Relaxed structures from a DFT study of the Σ21 (111) twist grain boundary in diamond-cubic Ge

They can include metastable forms and reference structures, such as a clean host or a free molecule. Learned potentials proposed many of the starting structures, and made any amorphous part.

One form of the boundary (Ge140), relaxed in r2SCAN:
140
Lattice="9.1972 5.31 0.0003 -9.1972 5.31 0 -0.9023 0.7872 33.1226" pbc="T T T"
Ge -4.586 2.665 1.222
Ge 1.941 4.887 1.161
Ge -5.92 6.437 1.181
Ge 0.642 8.722 1.181
Ge -0.654 1.886 1.276
Ge 5.911 4.177 1.276
Ge -1.948 5.724 1.304
Ge 2.411 7.181 1.877
Ge 3.699 3.391 2.011
Ge -8.089 5.667 2.03
Ge -0.223 4.16 2.114
Ge -4.165 4.959 2.059
Ge 6.339 6.449 2.105
Ge -1.519 8.001 2.138
Ge 2.427 7.181 4.264
Ge 3.689 3.391 4.46
Ge -4.175 4.994 4.536
Ge -8.086 5.646 4.474
Ge -0.215 4.146 4.597
Ge 6.326 6.45 4.586
Ge -1.498 8.024 4.626
Ge -6.341 4.08 5.238
Ge 0.312 6.466 5.244
Ge 4.076 5.657 5.259
Ge 1.538 2.571 5.359
Ge -2.474 3.448 5.362
Ge 8.153 5.019 5.441
Ge -3.732 7.294 5.389
Ge 1.201 6.711 7.486
Ge 3.432 5.592 7.648
Ge 2.576 8.785 7.601
Ge 1.497 2.314 7.832
Ge -2.753 3.432 7.814
Ge 8.365 5.319 7.914
Ge -3.817 7.588 7.862
Ge -0.814 2.357 8.737
Ge -7.707 5.29 8.691
Ge 4.447 7.576 8.651
Ge 3.404 3.423 8.758
Ge -2.82 5.613 8.889
Ge -1.958 8.803 8.939
Ge -0.592 6.727 9.098
Ge 4.379 7.3 11.122
Ge -0.848 2.632 11.21
Ge 3.126 3.432 11.217
Ge -7.51 4.995 11.167
Ge -3.46 5.661 11.268
Ge 0.331 6.476 11.337
Ge -2.22 9.439 11.294
Ge 2.619 5.742 11.926
Ge -5.3 4.221 11.988
Ge 6.546 6.461 11.989
Ge 1.338 1.929 12.061
Ge -3.938 7.933 12.118
Ge -0.012 8.767 12.137
Ge -1.325 4.879 12.166
Ge 2.616 5.728 14.428
Ge 1.322 1.923 14.525
Ge -5.281 4.209 14.461
Ge 6.549 6.459 14.469
Ge -1.33 4.9 14.588
Ge -3.966 7.958 14.55
Ge -0.001 8.751 14.572
Ge -0.453 0.408 15.333
Ge -3.118 3.411 15.337
Ge 0.89 4.2 15.33
Ge 4.796 4.953 15.289
Ge -1.772 7.206 15.342
Ge 2.206 7.99 15.324
Ge -5.705 6.447 15.374
Ge 4.804 4.961 17.749
Ge -3.108 3.418 17.799
Ge 0.87 4.203 17.781
Ge -5.698 6.455 17.833
Ge -1.792 7.208 17.793
Ge 2.217 7.997 17.786
Ge -0.448 11 17.789
Ge 0.428 6.509 18.534
Ge -0.901 2.657 18.55
Ge 3.065 3.45 18.572
Ge -2.224 9.486 18.598
Ge -7.451 4.949 18.654
Ge -3.517 5.68 18.695
Ge 4.379 7.199 18.661
Ge -0.89 2.641 20.985
Ge 3.036 3.475 21.005
Ge 0.423 6.529 20.956
Ge -7.448 4.947 21.134
Ge 4.399 7.188 21.135
Ge -2.24 9.48 21.061
Ge -3.521 5.666 21.196
Ge 1.318 1.969 21.829
Ge -1.232 4.932 21.786
Ge 2.558 5.747 21.855
Ge -4.028 7.976 21.905
Ge -0.053 8.777 21.912
Ge -5.281 4.108 22.001
Ge 6.609 6.413 21.955
Ge -0.31 4.681 24.024
Ge 1.056 2.605 24.184
Ge 1.919 5.795 24.234
Ge 6.805 6.119 24.431
Ge -4.306 7.985 24.364
Ge -0.087 9.051 24.386
Ge -5.349 3.832 24.471
Ge -9.266 6.089 25.209
Ge 2.915 3.82 25.261
Ge 1.852 7.976 25.308
Ge -2.398 9.094 25.291
Ge -3.477 2.623 25.521
Ge -4.334 5.816 25.475
Ge -2.103 4.697 25.637
Ge 2.83 4.115 27.733
Ge -9.055 6.389 27.682
Ge 1.572 7.961 27.76
Ge -2.439 8.837 27.763
Ge -1.214 4.943 27.879
Ge -4.978 5.752 27.863
Ge 5.439 7.328 27.885
Ge 0.596 3.384 28.497
Ge -7.228 4.958 28.536
Ge -0.687 7.262 28.525
Ge 7.184 5.762 28.649
Ge 3.273 6.414 28.587
Ge -4.591 8.017 28.662
Ge -3.329 4.227 28.859
Ge 0.617 3.407 30.985
Ge -7.24 4.959 31.017
Ge -0.679 7.248 31.009
Ge 7.187 5.742 31.092
Ge 3.263 6.449 31.064
Ge -4.601 8.017 31.112
Ge -3.312 4.227 31.246
Ge 1.047 5.684 31.819
Ge -6.813 7.232 31.847
Ge -0.248 9.522 31.847
Ge -1.544 2.686 31.941
Ge 5.018 4.971 31.942
Ge 3.684 8.743 31.9
Ge -2.843 6.521 31.961

One form of the boundary (Ge154), relaxed in r2SCAN:
154
Lattice="9.1972 5.31 0.0035 -9.1972 5.31 0.0059 -1.7551 -3.0054 36.3612" pbc="T T T"
Ge 4.598 2.654 1.231
Ge 0.656 3.43 1.226
Ge -3.268 4.174 1.22
Ge -7.23 4.93 1.185
Ge 3.27 6.455 1.241
Ge -0.665 7.2 1.232
Ge 7.233 5.702 1.26
Ge 2.398 1.89 2.035
Ge -5.474 3.433 2.035
Ge -0.204 9.477 2.045
Ge -1.519 2.673 2.09
Ge 5.033 4.935 2.053
Ge 1.08 5.696 2.089
Ge -2.846 6.436 2.081
Ge 2.37 1.891 4.482
Ge -5.466 3.466 4.485
Ge 5.036 4.941 4.499
Ge -0.183 9.469 4.49
Ge -1.507 2.754 4.558
Ge 1.014 5.682 4.56
Ge -2.79 6.399 4.554
Ge 0.177 1.123 5.336
Ge -3.717 1.94 5.265
Ge 2.819 4.169 5.268
Ge -5.04 5.752 5.336
Ge 1.581 7.955 5.336
Ge -2.38 8.716 5.265
Ge -1.094 4.947 5.688
Ge -3.754 1.956 7.717
Ge 2.825 4.131 7.719
Ge -2.349 8.742 7.716
Ge 0.165 1.059 7.82
Ge -5.088 5.797 7.821
Ge 1.645 7.979 7.822
Ge 5.039 4.942 8.419
Ge 2.262 1.928 8.684
Ge -5.381 3.544 8.683
Ge -0.16 9.359 8.681
Ge -1.628 2.434 8.807
Ge 1.349 5.738 8.805
Ge -3.002 6.664 8.809
Ge -1.094 4.946 8.962
Ge 5.04 4.948 10.867
Ge -2.256 1.356 11.029
Ge 2.601 5.742 11.028
Ge -3.625 7.75 11.031
Ge 1.684 1.931 11.155
Ge -5.094 4.053 11.157
Ge 0.123 8.86 11.156
Ge -1.092 4.946 11.42
Ge -0.169 0.494 12.012
Ge -6.899 2.67 12.008
Ge -5.415 6.376 12.019
Ge -2.902 3.436 12.116
Ge 1.122 4.14 12.113
Ge -1.502 7.264 12.122
Ge 5.047 4.955 14.148
Ge -0.214 0.426 14.474
Ge -6.812 2.674 14.476
Ge 1.135 4.161 14.55
Ge -5.458 6.458 14.484
Ge -2.897 3.428 14.554
Ge -1.522 7.273 14.562
Ge -4.621 1.826 15.266
Ge -0.669 2.683 15.324
Ge 3.381 3.475 15.272
Ge 7.166 4.256 15.278
Ge -7.229 4.954 15.305
Ge -3.281 5.719 15.346
Ge 0.665 6.456 15.333
Ge -4.621 1.926 17.74
Ge 3.303 3.455 17.747
Ge 7.225 4.217 17.747
Ge -0.665 2.686 17.766
Ge -7.241 4.951 17.759
Ge -3.299 5.719 17.795
Ge 0.669 6.473 17.781
Ge -2.429 1.174 18.583
Ge 1.539 1.928 18.569
Ge 5.481 2.696 18.605
Ge -8.985 3.43 18.617
Ge -5.063 4.192 18.616
Ge -1.095 4.961 18.598
Ge 2.861 5.721 18.624
Ge -2.425 1.191 21.031
Ge 1.521 1.928 21.018
Ge -1.091 4.964 21.04
Ge 5.469 2.693 21.059
Ge -8.926 3.391 21.086
Ge -5.141 4.172 21.091
Ge 2.861 5.821 21.097
Ge -0.238 0.374 21.802
Ge -2.894 3.486 21.814
Ge 1.137 4.219 21.81
Ge 3.698 1.189 21.88
Ge 5.052 4.973 21.888
Ge -1.546 7.221 21.889
Ge -6.806 2.692 22.216
Ge -0.258 0.383 24.242
Ge 1.142 4.211 24.248
Ge 3.655 1.271 24.345
Ge -2.882 3.507 24.251
Ge -4.058 -0.333 24.352
Ge -1.591 7.153 24.352
Ge -0.668 2.701 24.943
Ge -1.883 -1.213 25.208
Ge 3.334 3.594 25.207
Ge -3.444 5.716 25.208
Ge 1.866 -0.103 25.333
Ge -4.361 1.905 25.335
Ge 0.496 6.291 25.334
Ge -6.8 2.699 25.497
Ge -0.666 2.701 27.402
Ge 1.242 0.983 27.555
Ge -3.109 1.909 27.559
Ge -0.132 5.213 27.557
Ge -1.599 -1.712 27.682
Ge 3.621 4.103 27.681
Ge -4.022 5.719 27.68
Ge -6.799 2.705 27.945
Ge -3.405 -0.332 28.542
Ge 3.328 1.85 28.542
Ge -1.925 6.588 28.543
Ge 0.589 -1.095 28.648
Ge -4.585 3.516 28.645
Ge 1.994 5.691 28.646
Ge -0.666 2.7 30.676
Ge -3.341 -0.308 31.027
Ge 3.28 1.895 31.028
Ge -1.937 6.524 31.027
Ge 0.62 -1.069 31.098
Ge -4.579 3.478 31.095
Ge 1.957 5.707 31.099
Ge 1.03 1.248 31.809
Ge -2.774 1.965 31.804
Ge -0.253 4.893 31.805
Ge -1.577 -1.822 31.874
Ge -6.796 2.706 31.865
Ge 3.706 4.181 31.879
Ge -4.13 5.756 31.881
Ge -1.556 -1.83 34.319
Ge 1.086 1.211 34.282
Ge -2.84 1.951 34.274
Ge -6.793 2.712 34.311
Ge 3.714 4.214 34.329
Ge -0.241 4.974 34.274
Ge -4.158 5.757 34.329
Ge -1.095 0.447 35.131
Ge -5.029 1.192 35.123
Ge -8.993 1.945 35.103
Ge 1.508 3.473 35.143
Ge -2.416 4.217 35.138
Ge -6.358 4.993 35.133
Ge 5.47 2.717 35.178

One form of the boundary (Ge140), relaxed in r2SCAN:
140
Lattice="9.1972 5.31 0.0011 -9.1972 5.31 0.0004 1.4016 3.1195 32.9758" pbc="T T T"
Ge 1.316 1.494 1.174
Ge 3.938 4.609 1.192
Ge -0.003 5.301 1.218
Ge -3.956 6.02 1.232
Ge 2.572 8.343 1.197
Ge -2.559 2.277 1.273
Ge -1.304 9.121 1.33
Ge -3.571 8.329 1.941
Ge 1.761 3.787 1.973
Ge 4.396 6.89 1.978
Ge -2.173 4.568 2.07
Ge -6.153 5.281 2.052
Ge 0.43 7.531 2.113
Ge -0.806 0.786 2.212
Ge 1.773 3.813 4.416
Ge 4.43 6.905 4.412
Ge -3.634 8.351 4.354
Ge -2.19 4.633 4.516
Ge -6.135 5.245 4.53
Ge 0.421 7.491 4.594
Ge 8.448 6.137 4.762
Ge 6.149 5.309 5.09
Ge -1.915 6.937 5.329
Ge -4.307 3.821 5.358
Ge 2.362 6.009 5.357
Ge -5.86 7.526 5.371
Ge -0.365 3.319 5.481
Ge 0.955 9.687 5.474
Ge 5.791 4.791 7.406
Ge -2.692 7.653 7.614
Ge 3.4 5.637 7.654
Ge -4.128 3.965 7.834
Ge -0.223 4.441 7.821
Ge -6.622 7.148 7.814
Ge 1.12 8.774 7.843
Ge -4.465 6.264 8.628
Ge -0.524 7.011 8.574
Ge 3.286 7.886 8.683
Ge 1.993 4.011 8.766
Ge 0.645 10.961 8.804
Ge -2.037 3.174 8.868
Ge 7.318 6.016 8.854
Ge 6.368 5.139 11.071
Ge -4.314 6.477 11.084
Ge -0.384 7.219 11.086
Ge 2.202 4.185 11.189
Ge 3.503 7.973 11.156
Ge 0.956 11.058 11.227
Ge -1.79 3.494 11.274
Ge 4.514 3.517 11.779
Ge 0.434 2.692 12.04
Ge -6.05 4.974 11.973
Ge -2.148 5.784 11.999
Ge 1.768 6.467 11.993
Ge -0.775 9.505 12.002
Ge 5.697 7.265 12.073
Ge -4.729 8.794 14.303
Ge 1.784 6.475 14.448
Ge 3.122 10.287 14.428
Ge 0.455 2.693 14.485
Ge -2.158 5.758 14.454
Ge 5.709 7.244 14.5
Ge -0.809 9.506 14.454
Ge -6.497 7.281 15.196
Ge -3.898 4.223 15.267
Ge 0.021 4.978 15.273
Ge 3.978 5.701 15.256
Ge 7.905 6.463 15.303
Ge -2.587 8.036 15.259
Ge 1.381 8.76 15.257
Ge 0.022 4.984 17.718
Ge 3.99 5.709 17.716
Ge -6.502 7.281 17.672
Ge -2.575 8.044 17.719
Ge 1.382 8.766 17.703
Ge 5.301 9.522 17.709
Ge 7.9 6.464 17.779
Ge -1.719 3.458 18.547
Ge 2.212 4.238 18.522
Ge -4.306 6.5 18.476
Ge -0.381 7.269 18.527
Ge 3.561 7.986 18.521
Ge 0.948 11.051 18.49
Ge 6.132 4.951 18.672
Ge -4.294 6.479 20.902
Ge 0.968 11.052 20.936
Ge 2.178 4.239 20.973
Ge -0.365 7.277 20.982
Ge 3.551 7.96 20.976
Ge 7.453 8.771 21.002
Ge -3.111 10.227 21.197
Ge 0.446 2.686 21.748
Ge 3.193 10.251 21.701
Ge -2.1 5.771 21.82
Ge -0.799 9.559 21.787
Ge 1.787 6.525 21.89
Ge 5.717 7.267 21.892
Ge -4.966 8.605 21.904
Ge -5.915 7.728 24.121
Ge 3.44 10.57 24.108
Ge 0.758 2.783 24.171
Ge -0.59 9.733 24.209
Ge -1.883 5.858 24.293
Ge 5.868 7.481 24.348
Ge 1.927 6.733 24.401
Ge 0.283 4.97 25.133
Ge 5.531 9.779 25.141
Ge 8.025 6.596 25.161
Ge 1.626 9.303 25.154
Ge -1.998 8.107 25.322
Ge 4.094 6.091 25.361
Ge -4.388 8.953 25.569
Ge 0.447 4.057 27.502
Ge 1.768 10.425 27.494
Ge 7.263 6.218 27.604
Ge 3.318 6.808 27.647
Ge -0.959 7.736 27.618
Ge 5.71 9.924 27.617
Ge -4.746 8.435 27.886
Ge -7.045 7.608 28.213
Ge 0.982 6.253 28.381
Ge 7.538 8.499 28.445
Ge 3.593 9.111 28.46
Ge 5.037 5.393 28.621
Ge -3.027 6.839 28.563
Ge -0.37 9.931 28.559
Ge 2.209 12.958 30.764
Ge 0.973 6.213 30.862
Ge 7.556 8.463 30.923
Ge 3.576 9.176 30.905
Ge 4.974 5.415 31.034
Ge -2.993 6.854 30.997
Ge -0.358 9.957 31.002
Ge 2.707 4.623 31.645
Ge 5.359 7.725 31.743
Ge 3.962 11.467 31.703
Ge -1.169 5.401 31.778
Ge 1.406 8.443 31.757
Ge -2.535 9.135 31.784
Ge 0.087 12.25 31.801
